Relaxed structures from a DFT study of these cases:
- the (210) surface of Al3Sc (Pm-3m)
- the (211) surface of Al3Sc (Pm-3m)
- the (110) surface of Al3Sc (Pm-3m)
- the (100) surface of Al3Sc (Pm-3m)
- the (111) surface of Al3Sc (Pm-3m)

They can include metastable forms and reference structures, such as a clean host or a free molecule. Learned potentials proposed many of the starting structures, and made any amorphous part.

A slab (10 Al and 4 Sc atoms), relaxed in rev-vdW-DF2 with the first 2 atoms held:
14
Lattice="4.0944 0 0 0 4.0944 0 0 0 26" pbc="T T F"
Al 2.047 0 12.142
Al 0 2.047 12.142
Sc 0.001 0 5.963
Al 2.048 2.048 6.025
Al 2.048 0.001 8
Al 0.001 2.048 8.001
Sc 0.001 0 10.074
Al 2.048 2.048 10.088
Sc 0 0.001 14.21
Al 2.047 2.048 14.195
Al 2.047 0.001 16.283
Al 4.094 2.048 16.283
Sc 4.094 0.001 18.321
Al 2.046 2.048 18.259

A slab (11 Al and 3 Sc atoms), relaxed in rev-vdW-DF2 with the first 2 atoms held:
14
Lattice="4.0944 0 0 0 4.0944 0 0 0 26" pbc="T T F"
Sc 0 0 12.142
Al 2.047 2.047 12.142
Al 2.049 0.001 5.923
Al 0.001 2.048 5.923
Sc 0.001 0.001 8.046
Al 2.048 2.048 7.992
Al 2.048 0 10.081
Al 0.001 2.048 10.081
Al 2.047 0 14.202
Al 0 2.047 14.202
Sc 4.094 0 16.237
Al 2.047 2.047 16.291
Al 2.046 0 18.36
Al 4.093 2.047 18.36

A slab (16 Al and 6 Sc atoms), relaxed in rev-vdW-DF2 with the first 2 atoms held:
22
Lattice="4.0944 0 0 0 5.7904 0 0 0 28" pbc="T T F"
Al 2.047 1.448 13.238
Al 2.047 4.343 13.238
Al 0.001 2.887 5.938
Sc 0.002 5.782 5.986
Al 2.048 1.455 7.356
Al 2.049 4.321 7.357
Sc 0.001 2.89 8.914
Al 0.001 5.785 8.873
Al 2.048 1.436 10.313
Al 2.048 4.346 10.313
Al 0.001 2.893 11.783
Sc 0.001 5.788 11.786
Al 0 0 14.693
Sc 0 2.895 14.69
Al 2.047 1.454 16.163
Al 2.047 4.335 16.163
Al 0 2.895 17.604
Sc 0 5.79 17.562
Al 2.047 1.432 19.119
Al 2.047 4.356 19.12
Sc 0 2.894 20.49
Al 0 5.789 20.538

A slab (17 Al and 5 Sc atoms), relaxed in rev-vdW-DF2 with the first 2 atoms held:
22
Lattice="4.0944 0 0 0 5.7904 0 0 0 28" pbc="T T F"
Sc 0 0 13.238
Al 0 2.895 13.238
Al 2.05 1.501 6.017
Al 2.05 4.303 6.017
Al 0.003 2.901 7.216
Sc 0.003 0.006 7.471
Al 2.05 1.477 8.86
Al 2.05 4.322 8.858
Al 0.002 0.003 10.325
Sc 0.002 2.899 10.329
Al 2.048 1.46 11.795
Al 2.048 4.334 11.795
Al 2.047 1.459 14.68
Al 2.047 4.333 14.681
Sc 0 2.897 16.146
Al 0 0.002 16.151
Al 2.047 1.475 17.616
Al 2.047 4.32 17.617
Sc 4.093 0.004 19.004
Al 4.094 2.899 19.259
Al 2.046 1.498 20.458
Al 2.046 4.3 20.459

A slab (21 Al and 7 Sc atoms), relaxed in rev-vdW-DF2 with the first 4 atoms held:
28
Lattice="5.7904 0 0 -2.8952 5.0146 0 0 0 28" pbc="T T F"
Sc 0 0 13.092
Al 2.895 0 13.092
Al -1.448 2.507 13.092
Al 1.448 2.507 13.092
Al 2.895 0.022 5.821
Al 1.466 2.498 5.821
Al 4.324 2.498 5.821
Sc -0.001 0.001 6.03
Al 1.473 0.851 8.303
Al 4.316 0.851 8.303
Al 2.895 3.314 8.303
Sc -0.001 3.343 8.384
Al 0 1.667 10.718
Sc 2.895 1.672 10.714
Al -1.452 4.181 10.718
Al 1.451 4.181 10.718
Al 1.444 0.834 15.466
Al 4.347 0.834 15.465
Sc 0.001 3.343 15.469
Al 2.896 3.348 15.466
Sc 2.896 1.672 17.799
Al 0.001 1.702 17.88
Al -1.421 4.164 17.881
Al 1.423 4.165 17.88
Sc 0.001 0.001 20.154
Al -1.429 2.519 20.363
Al 1.43 2.519 20.363
Al 0.001 4.995 20.363

A slab (22 Al and 8 Sc atoms), relaxed in rev-vdW-DF2 with the first 6 atoms held:
30
Lattice="4.0944 0 0 0 9.1554 0 0 0 26" pbc="T T F"
Sc 0 0 11.493
Al 2.047 4.578 11.493
Al 0 2.747 12.409
Al 2.047 7.324 12.409
Al 2.047 0.915 13.324
Sc 0 5.493 13.324
Sc 0 1.834 6.037
Al 2.047 6.328 6.145
Al 4.094 4.621 6.749
Al 2.047 0.007 6.826
Al 2.047 2.806 7.759
Sc 0 7.342 7.854
Al 0 0.921 8.714
Al 2.047 5.494 8.766
Sc 0 3.658 9.646
Al 2.047 8.264 9.645
Al 2.047 1.834 10.565
Al 0 6.406 10.578
Al 0 8.243 14.239
Al 2.047 3.66 14.253
Sc 0 1.837 15.172
Al 2.047 6.385 15.173
Al 2.047 0 16.051
Al 0 4.574 16.103
Sc 0 7.308 16.963
Al 2.047 2.689 17.06
Al 2.047 5.489 17.992
Al 0 0.874 18.069
Al 2.047 8.323 18.674
Sc 4.094 3.662 18.781

A slab (23 Al and 7 Sc atoms), relaxed in rev-vdW-DF2 with the first 6 atoms held:
30
Lattice="4.0944 0 0 0 9.1554 0 0 0 26" pbc="T T F"
Al 2.047 1.831 11.493
Al 0 6.409 11.493
Sc 0 0 12.409
Al 2.047 4.578 12.409
Al 0 2.747 13.324
Al 2.047 7.324 13.324
Al 2.048 3.762 5.99
Al 0.001 8.163 6.027
Sc 0 1.84 6.78
Al 2.048 6.392 6.854
Al 0.001 4.629 7.695
Al 2.048 9.13 7.71
Al 2.047 2.753 8.664
Sc 0 7.314 8.816
Al 0 0.927 9.603
Al 2.047 5.477 9.616
Sc 0 3.658 10.564
Al 2.047 8.27 10.555
Al 2.047 0.886 14.262
Sc 0.001 5.498 14.253
Al 2.048 3.679 15.202
Al 0.001 8.228 15.214
Sc 0.001 1.842 16.001
Al 2.048 6.402 16.153
Al 2.048 0.026 17.107
Al 0.001 4.526 17.123
Al 2.048 2.764 17.963
Sc 0.001 7.316 18.038
Al 0.002 0.993 18.79
Al 2.048 5.394 18.828

A slab (25 Al and 9 Sc atoms), relaxed in rev-vdW-DF2 with the first 6 atoms held:
34
Lattice="5.7904 0 0 0 7.0917 0 0 0 27" pbc="T T F"
Al 1.448 4.728 11.85
Al 4.343 4.728 11.85
Sc 0 2.364 12.686
Al 2.895 2.364 12.686
Al 1.448 0 13.522
Al 4.343 0 13.522
Sc 0 0.046 6.034
Al 2.895 6.942 5.983
Al 1.454 4.717 6.705
Al 4.335 4.717 6.705
Sc 2.895 2.336 7.62
Al 0 2.438 7.56
Al 1.466 7.077 8.47
Al 4.324 7.077 8.47
Al 2.895 4.74 9.284
Sc 0 4.75 9.369
Al 1.444 2.373 10.143
Al 4.346 2.373 10.143
Al 0 0.013 11.005
Sc 2.895 0.007 11.01
Al 0 4.714 14.368
Sc 2.895 4.721 14.362
Al 1.444 2.354 15.229
Al 4.346 2.354 15.229
Sc 0 7.069 16.003
Al 2.895 7.079 16.088
Al 1.466 4.742 16.903
Al 4.323 4.742 16.902
Al 5.79 2.289 17.813
Sc 2.894 2.391 17.753
Al 1.454 0.01 18.667
Al 4.334 0.01 18.667
Sc 5.789 4.681 19.338
Al 2.894 4.878 19.39

A slab (26 Al and 8 Sc atoms), relaxed in rev-vdW-DF2 with the first 6 atoms held:
34
Lattice="5.7904 0 0 0 7.0917 0 0 0 27" pbc="T T F"
Al 0 0 11.85
Sc 2.895 0 11.85
Al 1.448 4.728 12.686
Al 4.343 4.728 12.686
Sc 0 2.364 13.522
Al 2.895 2.364 13.522
Al 1.392 2.301 6.053
Al 4.398 2.301 6.052
Al 2.895 7.012 6.663
Sc 0 7.083 6.875
Al 1.448 4.715 7.524
Al 4.342 4.715 7.524
Al 0 2.37 8.526
Sc 2.895 2.384 8.521
Al 1.465 7.089 9.316
Al 4.325 7.089 9.316
Al 2.895 4.744 10.126
Sc 0 4.747 10.179
Al 1.451 2.378 11.014
Al 4.34 2.378 11.014
Al 1.445 7.078 14.358
Al 4.346 7.078 14.358
Al 0 4.712 15.246
Sc 2.895 4.708 15.194
Al 1.43 2.367 16.056
Al 4.361 2.367 16.057
Al 2.895 7.086 16.846
Sc 0 7.072 16.851
Al 1.447 4.741 17.849
Al 4.343 4.741 17.849
Sc 2.895 2.373 18.498
Al 0 2.444 18.71
Al 1.503 0.063 19.319
Al 4.287 0.063 19.32
